Relaxed structures from a DFT study of an N dangling bond (backed by two Si) near the interface of Si4O5N2 on Si(001)

They can include metastable forms and reference structures, such as a clean host or a free molecule. Learned potentials proposed many of the starting structures, and made any amorphous part.

A periodic cell (H5N22O54Si154, charge +1), relaxed in HSE06:
235
Lattice="11.5491 0 0 0 11.5491 0 -0.5436 -0.5228 28.8671" pbc="T T T"
O 10.906 7.291 0.146
O 3.303 11.33 0.395
O 0.388 11.351 0.369
Si 10.29 11.419 0.51
Si 2.196 3.562 0.644
Si 9.292 3.838 0.554
O 5.111 6.02 0.647
Si 4.951 11.265 0.613
Si 4.58 7.545 0.673
Si 5.182 3.281 0.787
Si 9.454 7.44 0.95
Si 2.275 7.584 1.028
Si 1.84 11.355 1.155
Si 9.561 1.794 1.836
O 5.554 8.079 1.871
Si 9.544 9.557 1.965
Si 5.462 5.221 2.057
Si 1.8 5.525 2.058
Si 5.49 1.476 2.151
Si 9.387 5.525 2.218
Si 1.835 1.847 2.269
Si 5.537 9.663 2.315
Si 1.809 9.402 2.412
Si 7.588 1.72 3.275
Si 11.347 1.862 3.427
Si 11.398 5.55 3.43
Si 7.402 5.59 3.415
Si 7.623 9.651 3.406
Si 3.647 5.539 3.529
Si 11.32 9.462 3.521
Si 3.704 1.721 3.639
Si 3.679 9.562 3.756
Si 7.5 3.649 4.748
Si 7.502 7.602 4.707
Si 7.587 -0.068 4.833
Si 11.359 7.493 4.819
Si 11.362 11.445 4.803
Si 3.697 3.677 4.947
Si 11.374 3.708 4.881
Si 3.704 7.499 4.892
Si 3.647 11.439 5.073
Si 9.406 7.531 6.137
Si 9.474 -0.103 6.207
Si 5.651 3.666 6.228
Si 9.413 3.698 6.175
Si 1.735 7.533 6.191
Si 5.649 7.552 6.189
Si 5.666 11.426 6.233
Si 1.664 -0.113 6.265
Si 1.742 3.677 6.251
Si 9.422 5.63 7.543
Si 1.72 9.471 7.543
Si 9.449 9.476 7.512
Si 1.726 1.778 7.627
Si 5.628 1.766 7.607
Si 9.457 1.795 7.583
Si 1.747 5.626 7.584
Si 5.644 5.624 7.558
Si 5.623 9.479 7.557
Si 3.682 1.752 8.929
Si 3.7 5.636 8.919
Si 7.536 5.634 8.948
Si 11.354 5.636 8.927
Si 3.657 9.495 8.876
Si 7.543 9.489 8.912
Si 11.358 9.486 8.903
Si 7.54 1.757 8.951
Si 11.364 1.777 8.967
Si -0.167 -0.163 10.312
Si 3.665 -0.168 10.289
Si 7.53 -0.16 10.321
Si -0.168 3.7 10.291
Si 3.684 3.681 10.259
Si 7.523 3.686 10.271
Si -0.167 7.588 10.269
Si 3.663 7.596 10.255
Si 7.533 7.582 10.277
Si 9.441 3.647 11.611
Si 1.773 3.664 11.636
Si 5.601 3.688 11.625
Si 9.466 7.613 11.624
Si 5.587 7.664 11.61
Si 1.766 -0.171 11.69
Si 5.572 -0.161 11.665
Si 9.462 -0.156 11.679
Si 1.75 7.566 11.655
Si 9.487 5.618 12.83
Si 5.533 5.697 12.837
Si 5.567 1.765 13.012
Si 9.45 1.762 13.045
Si 1.759 5.595 12.956
Si 1.75 1.759 13.052
Si 1.808 9.463 13.082
Si 5.619 9.524 13.111
Si 9.452 9.497 13.072
Si 7.519 5.78 14.03
Si -0.209 5.443 14.246
Si 3.696 5.678 14.307
Si -0.18 1.712 14.439
Si 7.489 1.725 14.378
Si 3.675 1.814 14.434
Si -0.151 9.423 14.402
Si 3.717 9.461 14.53
Si 7.56 9.63 14.516
Si 7.332 3.865 15.269
Si -0.12 7.364 15.526
Si 7.534 7.546 15.575
Si 3.615 3.812 15.735
Si -0.181 -0.23 15.805
Si 3.73 -0.097 15.813
Si -0.259 3.621 15.823
Si 3.746 7.471 15.869
Si 7.621 -0.008 16.056
Si 9.064 3.863 16.749
Si 5.63 4.449 16.788
Si 9.487 7.075 16.778
Si 1.692 6.88 16.928
Si 1.746 0.188 17.028
H 1.721 1.687 16.991
Si 5.795 6.802 16.953
Si 1.709 4.372 17.066
Si 5.57 -0.031 17.318
N 9.296 5.425 17.408
Si 9.687 -0.037 17.488
O 8.29 2.751 17.744
O 1.386 7.848 18.215
O 5.353 10.117 18.191
O 6.045 3.947 18.319
N 5.639 1.352 18.415
N 9.758 7.636 18.399
O 9.466 10.224 18.435
O 10.245 1.115 18.532
O 1.983 3.697 18.533
O 6.31 6.976 18.492
Si 6.898 2.592 18.599
Si 9.696 6.013 18.956
Si 1.847 -0.049 19.372
O 11.134 5.461 19.45
Si 9.38 8.938 19.42
O 3.42 8.671 19.539
Si 4.429 9.944 19.546
N 3.563 -0.098 19.594
Si 1.817 8.374 19.682
Si 4.538 1.326 19.795
N 1.047 1.487 19.939
Si 7.143 7.066 19.897
Si 10.87 1.316 20.047
Si 1.922 3.041 20.028
N 7.797 8.672 20.011
N 1.198 9.99 20.046
O 7.411 2.301 20.086
N 8.484 5.93 20.121
N 3.481 2.524 20.564
O 1.364 7.103 20.66
O 10.387 9.022 20.734
O 7.549 -0.305 20.812
Si 0.439 5.712 20.817
O 5.411 9.71 20.796
O 10.618 -0.025 20.894
O 10.152 2.479 20.908
O 1.321 4.302 20.949
H 6.122 6.839 20.92
Si 7.011 9.741 21.084
Si 7.052 1.186 21.235
Si -0.09 10.182 21.18
N 5.37 1.171 21.331
Si 9.011 5.659 21.743
N 10.753 5.893 22.025
H 2.916 0.519 22.075
Si 3.887 1.617 22.076
O 8.654 4.16 22.183
Si 9.249 2.68 22.276
O 8.001 1.653 22.445
O 8.096 6.734 22.52
O 7.294 9.265 22.607
O 0.55 10.362 22.665
Si 7.215 7.808 23.336
O 5.622 7.444 23.377
O 3.948 2.041 23.644
O 10.17 2.441 23.57
H 1.285 4.79 23.724
Si 10.944 6.182 23.724
O 10.808 7.774 24.053
Si 1.007 10.885 24.163
N 0.848 5.481 24.316
O 2.508 -0.057 24.367
O 3.223 8.095 24.361
O 9.645 5.566 24.457
O 0.041 0.542 24.613
Si 4.704 7.499 24.707
Si 3.581 1.043 24.911
Si 10.484 1.662 24.94
N 7.838 7.759 24.921
N 7.067 4.945 25.115
N 0.877 9.488 25.138
Si 8.3 5.997 25.292
Si 10.899 8.754 25.339
O 4.903 0.265 25.433
O 4.575 6.051 25.43
O 9.793 9.921 25.461
O 9.216 0.922 25.627
Si 2.191 8.497 25.558
N 5.372 8.63 25.836
O 11.026 2.759 25.987
Si 1.334 5.556 25.964
Si 7.062 8.818 26.03
O 3.036 1.958 26.131
Si 5.796 5.158 26.115
N 7.273 10.551 26.052
O 1.796 7.079 26.244
Si 8.899 11.018 26.252
O 2.446 4.466 26.41
Si 5.932 -0.078 26.649
O 10.875 7.905 26.71
O 2.946 9.368 26.687
N 5.089 3.693 26.805
N 8.848 6.14 26.933
Si 3.414 3.305 26.984
N -0.012 5.251 27.011
Si 4.45 9.104 27.174
O 6.48 1.296 27.314
Si -0.413 3.617 27.334
Si 10.423 6.505 27.394
O 6.235 6.009 27.502
O 7.438 8.368 27.557
Si 6.067 2.766 27.886
Si 7.594 6.769 27.907
N 5.084 10.552 27.894
O 9.231 11.021 27.858
O 0.675 2.845 28.248
O 9.857 3.565 28.297
O 4.368 7.943 28.286
O 7.393 3.42 28.546
H 1.19 7.3 28.552
N 3.174 2.984 28.726

A periodic cell (H11N44O108Si308, net moment 1 μB), relaxed in HSE06:
471
Lattice="11.5491 11.5491 0 -11.5491 11.5491 0 -0.5436 -0.5228 28.8671" pbc="T T T"
O -0.642 18.826 0.141
O -0.636 7.279 0.16
O -11.158 11.351 0.331
O 0.39 11.351 0.332
O -8.249 11.318 0.351
O 3.299 11.314 0.35
Si -1.252 11.415 0.525
Si 10.299 11.416 0.525
Si -2.248 3.829 0.575
O 5.103 6.022 0.631
Si -6.608 11.246 0.637
Si 4.94 11.246 0.639
Si -2.244 15.373 0.578
O 5.149 17.578 0.618
Si 2.197 3.563 0.666
Si -6.977 7.537 0.68
Si 4.56 7.542 0.682
Si 2.198 15.112 0.666
Si -6.37 14.836 0.845
Si 5.182 14.841 0.833
Si -2.075 7.443 1
Si -2.071 18.993 0.998
Si 2.272 19.133 1.043
Si 2.264 7.59 1.05
Si -9.706 11.351 1.143
Si 1.842 11.351 1.143
O 5.562 8.073 1.849
Si -1.984 13.333 1.836
Si 9.564 13.335 1.832
O -5.998 8.073 1.865
Si 1.796 5.522 2.047
Si -1.995 9.571 1.975
Si 9.559 9.571 1.975
Si 1.796 17.071 2.046
Si -6.068 13.004 2.146
Si 5.482 13.01 2.139
Si -6.096 16.785 2.064
Si 5.466 16.785 2.056
Si -2.169 5.512 2.229
Si -9.707 13.379 2.246
Si 1.843 13.379 2.246
Si -2.168 17.062 2.227
Si -6.017 9.663 2.305
Si 5.536 9.66 2.301
Si 1.811 9.426 2.405
Si 1.816 20.971 2.399
Si -3.968 13.268 3.274
Si 7.581 13.268 3.27
Si -0.192 1.859 3.425
Si -4.155 5.599 3.426
Si -0.15 5.555 3.439
Si -3.932 9.648 3.4
Si 7.619 9.646 3.399
Si -0.19 13.407 3.426
Si -4.157 17.15 3.421
Si -0.149 17.104 3.439
Si 3.641 5.557 3.534
Si -0.216 9.453 3.533
Si 3.648 17.108 3.524
Si -0.21 21 3.531
Si -7.851 13.27 3.645
Si 3.701 13.271 3.642
Si -7.861 9.565 3.756
Si 3.69 9.562 3.753
Si -4.05 7.606 4.713
Si 7.499 7.605 4.712
Si -4.053 15.197 4.742
Si 7.497 15.194 4.743
Si -0.195 7.494 4.823
Si -0.187 11.448 4.795
Si 11.364 11.447 4.793
Si -3.967 11.481 4.826
Si 7.583 11.481 4.824
Si -0.194 19.042 4.823
Si -0.173 3.701 4.871
Si 3.696 7.513 4.89
Si -7.852 15.229 4.933
Si 3.7 15.232 4.927
Si -0.172 15.251 4.871
Si 3.698 19.061 4.886
Si -7.909 11.447 5.065
Si 3.643 11.446 5.061
Si -2.143 7.529 6.144
Si -2.143 19.078 6.143
Si -2.136 3.697 6.171
Si 1.744 3.68 6.248
Si 1.733 7.533 6.197
Si -5.908 7.554 6.191
Si 5.642 7.554 6.192
Si -5.89 11.425 6.228
Si -2.073 11.443 6.199
Si 5.66 11.424 6.227
Si 9.476 11.442 6.197
Si -5.904 15.22 6.224
Si -2.137 15.247 6.17
Si 1.747 15.23 6.245
Si 5.645 15.219 6.223
Si 1.735 19.08 6.195
Si -9.883 11.433 6.263
Si 1.668 11.433 6.26
Si -2.13 5.627 7.546
Si -2.104 9.478 7.513
Si 1.709 9.474 7.541
Si 9.445 9.477 7.513
Si -2.13 17.176 7.546
Si 1.709 21.022 7.54
Si 1.722 1.778 7.621
Si -5.9 5.625 7.557
Si 1.745 5.627 7.585
Si -5.93 9.481 7.557
Si 5.619 9.481 7.556
Si -5.922 13.314 7.599
Si -2.096 13.341 7.577
Si 1.724 13.328 7.618
Si 5.627 13.314 7.598
Si 9.453 13.34 7.577
Si -5.9 17.174 7.558
Si 1.746 17.176 7.584
Si -0.195 5.632 8.928
Si 3.699 5.633 8.919
Si -7.899 9.497 8.872
Si -4.009 9.49 8.912
Si -0.192 9.487 8.905
Si 3.65 9.496 8.872
Si 7.54 9.49 8.912
Si -7.869 13.301 8.923
Si -4.013 13.307 8.948
Si 3.68 13.301 8.922
Si 7.536 13.307 8.947
Si -0.195 17.181 8.928
Si 3.699 17.182 8.918
Si -0.192 21.035 8.904
Si -0.187 1.779 8.963
Si -4.015 5.63 8.951
Si -0.186 13.329 8.961
Si -4.015 17.179 8.952
Si -0.175 -0.161 10.313
Si -4.025 3.682 10.275
Si -0.173 3.697 10.294
Si -7.888 7.598 10.254
Si -4.016 7.583 10.281
Si -0.174 7.589 10.272
Si 3.661 7.598 10.254
Si 7.533 7.583 10.281
Si -7.888 11.381 10.285
Si -4.023 11.389 10.322
Si -0.175 11.389 10.313
Si 3.661 11.381 10.285
Si 7.526 11.389 10.322
Si -7.863 15.226 10.26
Si -4.026 15.231 10.276
Si -0.173 15.246 10.294
Si 3.687 15.226 10.26
Si -0.174 19.138 10.271
Si -2.11 3.647 11.614
Si 1.773 3.661 11.633
Si -2.085 7.611 11.626
Si -5.966 7.664 11.606
Si 5.583 7.664 11.606
Si -5.949 15.234 11.625
Si -2.109 15.195 11.614
Si 1.773 15.21 11.632
Si 5.6 15.234 11.624
Si -2.085 19.159 11.626
Si 1.748 7.563 11.651
Si -9.785 11.38 11.684
Si -5.982 11.39 11.662
Si -2.092 11.396 11.683
Si 1.764 11.38 11.684
Si 5.567 11.39 11.661
Si 9.457 11.395 11.682
Si 1.747 19.112 11.65
Si -2.064 5.617 12.835
Si -6.009 5.697 12.837
Si 5.54 5.696 12.837
Si -2.064 17.166 12.834
Si 1.759 5.591 12.957
Si -5.983 13.31 13.014
Si 5.566 13.311 13.013
Si 1.759 17.14 12.955
Si -2.103 1.765 13.051
Si 1.749 1.758 13.054
Si -9.746 9.464 13.076
Si -5.932 9.525 13.11
Si -2.1 9.496 13.074
Si 1.803 9.464 13.076
Si 5.617 9.526 13.109
Si 9.449 9.496 13.074
Si -2.103 13.314 13.051
Si 1.748 13.307 13.054
Si -4.031 5.778 14.026
Si -4.031 17.327 14.026
Si -0.21 5.443 14.242
Si -0.209 16.991 14.24
Si 3.699 5.675 14.297
Si 3.698 17.225 14.297
Si -0.181 1.714 14.433
Si -0.151 9.421 14.395
Si -4.065 13.278 14.375
Si -0.181 13.262 14.434
Si 7.484 13.278 14.374
Si -7.874 13.364 14.43
Si 3.675 13.365 14.428
Si -0.151 20.972 14.394
Si -7.836 9.46 14.522
Si 3.713 9.461 14.521
Si -3.992 9.628 14.512
Si 7.557 9.629 14.511
Si -4.219 3.866 15.273
Si -4.219 15.415 15.273
Si -0.122 7.364 15.524
Si -0.12 18.913 15.521
Si -4.015 7.544 15.575
Si 7.534 7.545 15.574
Si 3.608 3.812 15.735
Si 3.606 15.363 15.733
Si -0.266 3.619 15.825
Si -11.732 11.32 15.801
Si -0.186 11.318 15.801
Si -7.816 11.452 15.809
Si 3.732 11.453 15.807
Si -0.266 15.169 15.824
Si -7.806 7.47 15.861
Si 3.743 7.47 15.86
Si -3.931 11.541 16.053
Si 7.619 11.542 16.052
Si -2.485 3.863 16.74
Si -2.485 15.414 16.739
Si -2.063 7.077 16.766
Si -5.928 15.996 16.783
Si 5.619 15.997 16.779
Si -2.061 18.628 16.762
Si -5.761 6.797 16.937
Si 5.788 6.797 16.935
Si 1.695 6.875 16.914
Si 1.695 18.427 16.915
Si -9.803 11.742 17.014
Si 1.745 11.741 17.012
H -9.823 13.241 17.006
H 1.725 13.241 17.004
Si 1.702 4.373 17.053
Si 1.701 15.923 17.053
Si -5.976 11.517 17.308
Si 5.573 11.517 17.305
N -2.259 5.427 17.412
N -2.258 16.979 17.408
Si -1.872 11.513 17.469
Si 9.681 11.517 17.467
O -3.258 2.757 17.757
O -3.255 14.307 17.756
O 1.393 7.833 18.221
O -6.191 10.122 18.205
O 5.354 10.122 18.2
O 1.392 19.389 18.218
O -5.511 15.5 18.326
O 6.033 15.501 18.323
N -1.792 7.636 18.401
O -2.082 10.232 18.441
O 9.478 10.235 18.439
N -5.908 12.901 18.42
N 5.641 12.9 18.422
N -1.784 19.188 18.396
O -1.309 1.115 18.531
O 1.979 3.714 18.54
O -5.251 6.976 18.492
O 6.295 6.981 18.49
O -1.309 12.661 18.531
O 1.98 15.26 18.538
Si -4.652 14.148 18.592
Si 6.893 14.151 18.591
Si -1.854 6.014 18.945
Si -1.852 17.566 18.941
Si 1.843 11.502 19.348
Si -2.166 8.941 19.41
Si -9.703 11.504 19.352
Si -2.158 20.493 19.405
O -0.425 5.457 19.463
Si 4.425 9.95 19.544
Si -7.122 9.95 19.548
O -0.423 17.007 19.457
O -8.129 8.675 19.558
O 3.421 8.674 19.562
N -7.99 11.454 19.605
N 3.557 11.453 19.604
Si 1.815 8.374 19.676
Si 1.816 19.925 19.675
Si -7.012 12.878 19.787
Si 4.534 12.876 19.786
N 1.045 1.493 19.939
Si -4.409 7.071 19.877
N 1.044 13.039 19.937
Si -4.407 18.627 19.871
Si -0.678 1.318 20.032
Si 1.921 3.045 20.02
N -3.75 8.673 20.011
N 7.803 8.681 19.998
N -10.355 9.993 20.041
N 1.192 9.99 20.035
Si -0.681 12.865 20.033
Si 1.918 14.593 20.018
N -3.064 5.936 20.126
O -4.145 13.86 20.09
O 7.395 13.876 20.094
N -3.064 17.494 20.119
N -8.071 14.076 20.566
N 3.476 14.075 20.566
O 1.357 7.108 20.672
O -1.169 9.026 20.739
O 1.361 18.657 20.667
O -1.167 20.58 20.739
Si 0.443 5.712 20.814
O -6.139 9.712 20.806
O 5.415 9.718 20.799
O -3.997 11.248 20.821
O 7.555 11.261 20.804
Si 0.443 17.262 20.809
O -1.402 2.484 20.903
H -5.411 6.846 20.922
H 6.143 6.86 20.92
O -0.93 11.533 20.9
O 10.621 11.538 20.905
O -1.396 14.028 20.906
O 1.322 4.304 20.96
O 1.321 15.853 20.956
Si -4.538 9.746 21.071
Si 7.017 9.757 21.053
Si -0.091 10.186 21.166
Si -4.503 12.741 21.229
Si 7.041 12.747 21.222
Si -0.09 21.739 21.172
N -6.183 12.719 21.332
N 5.362 12.717 21.332
Si -2.535 5.654 21.732
Si -2.534 17.205 21.724
N -0.799 5.885 22.031
N -0.797 17.444 22.022
H -8.643 12.069 22.08
H 2.9 12.067 22.08
Si -7.669 13.164 22.069
Si 3.875 13.16 22.067
O -2.907 4.159 22.215
O -2.89 15.711 22.193
Si -2.298 2.67 22.264
Si -2.298 14.223 22.267
O -3.557 13.21 22.445
O 7.982 13.217 22.446
O -3.467 6.687 22.562
O -4.246 9.26 22.601
O 7.314 9.279 22.585
O -3.459 18.248 22.554
O -11 10.362 22.665
O 0.552 10.356 22.657
Si -4.336 7.811 23.319
Si 7.219 7.828 23.293
O -5.923 7.43 23.375
O 5.631 7.454 23.36
O -1.396 2.435 23.575
O -7.601 13.589 23.64
O 3.953 13.586 23.64
O -1.39 13.989 23.575
H 1.281 4.771 23.72
Si -0.597 6.167 23.723
H 1.26 16.313 23.718
Si -0.591 17.738 23.709
O -0.762 7.748 24.085
Si 1.005 10.882 24.15
O -0.753 19.324 24.05
Si -10.542 10.887 24.158
H -4.474 4.375 24.349
N 0.848 5.461 24.317
O 3.227 8.077 24.348
N 0.85 17.025 24.306
O -8.328 8.08 24.355
O -9.044 11.496 24.371
O 2.503 11.493 24.364
O -1.913 5.541 24.453
O -1.902 17.126 24.458
O 0.038 0.54 24.614
O 0.035 12.082 24.606
Si -6.845 7.51 24.702
Si 4.715 7.524 24.69
Si -1.068 1.658 24.947
N -3.733 7.749 24.922
Si -7.964 12.593 24.912
Si 3.579 12.589 24.912
Si -1.07 13.201 24.942
N -3.739 19.311 24.903
N 0.879 9.477 25.119
N 0.877 21.034 25.132
N -4.439 4.952 25.176
N -4.468 16.537 25.154
Si -3.171 6.093 25.315
Si -3.174 17.673 25.298
Si -0.647 20.305 25.341
O -6.941 6.027 25.385
O 4.655 6.035 25.37
Si -0.643 8.752 25.357
O -6.646 11.808 25.427
O 4.901 11.807 25.427
Si 2.193 8.492 25.548
O -1.766 9.901 25.474
O 9.778 9.905 25.463
Si -9.36 8.492 25.556
O -2.339 12.456 25.617
O 9.21 12.461 25.621
N -6.181 8.617 25.838
N 5.368 8.621 25.839
O -0.542 2.765 25.988
Si 1.345 5.542 25.968
Si -4.5 8.831 26.044
Si 7.047 8.837 26.041
N -4.285 10.552 26.045
N 7.264 10.555 26.045
O -0.536 14.299 25.989
Si 1.336 17.091 25.96
O -8.497 13.514 26.131
O 3.042 13.509 26.128
Si -5.81 5.145 26.177
O 1.815 7.066 26.222
Si -5.812 16.715 26.228
O 1.793 18.618 26.225
Si -2.655 11.01 26.27
Si 8.896 11.013 26.269
O 2.486 4.476 26.395
O 2.468 16.016 26.388
O -0.645 7.903 26.727
O -8.6 9.36 26.673
O 2.95 9.372 26.658
Si -5.635 11.462 26.664
Si 5.913 11.465 26.665
O -0.686 19.429 26.693
N -6.443 15.235 26.83
N 5.096 15.228 26.805
N -2.675 6.166 26.937
N -2.703 17.68 26.931
N 0 5.244 27.007
Si -8.139 14.843 27.021
Si 3.401 14.842 27.014
N -0.01 16.782 26.997
Si -7.105 9.094 27.191
Si 4.438 9.098 27.191
O -5.094 12.841 27.319
O 6.459 12.845 27.311
Si -0.402 3.605 27.353
O -5.245 6.027 27.428
Si -1.087 6.505 27.425
Si -0.4 15.143 27.351
Si -1.104 18.033 27.408
O 7.457 8.363 27.542
O -5.282 17.561 27.525
O -4.099 8.377 27.556
Si -3.915 6.796 27.945
N -6.464 10.533 27.894
N 5.085 10.534 27.894
O -2.332 11.015 27.863
O 9.22 11.008 27.861
Si 6.067 14.301 27.94
Si -5.482 14.293 27.957
Si -3.926 18.334 27.959
O 0.712 2.84 28.224
O 4.35 7.893 28.244
O 0.712 14.384 28.227
O -1.674 3.584 28.314
O -7.178 7.893 28.251
O -1.673 15.125 28.312
O -4.125 3.419 28.504
O -4.12 14.963 28.504
H 1.207 7.296 28.558
H 1.207 18.84 28.554
N -8.364 14.538 28.735
N 3.184 14.546 28.731
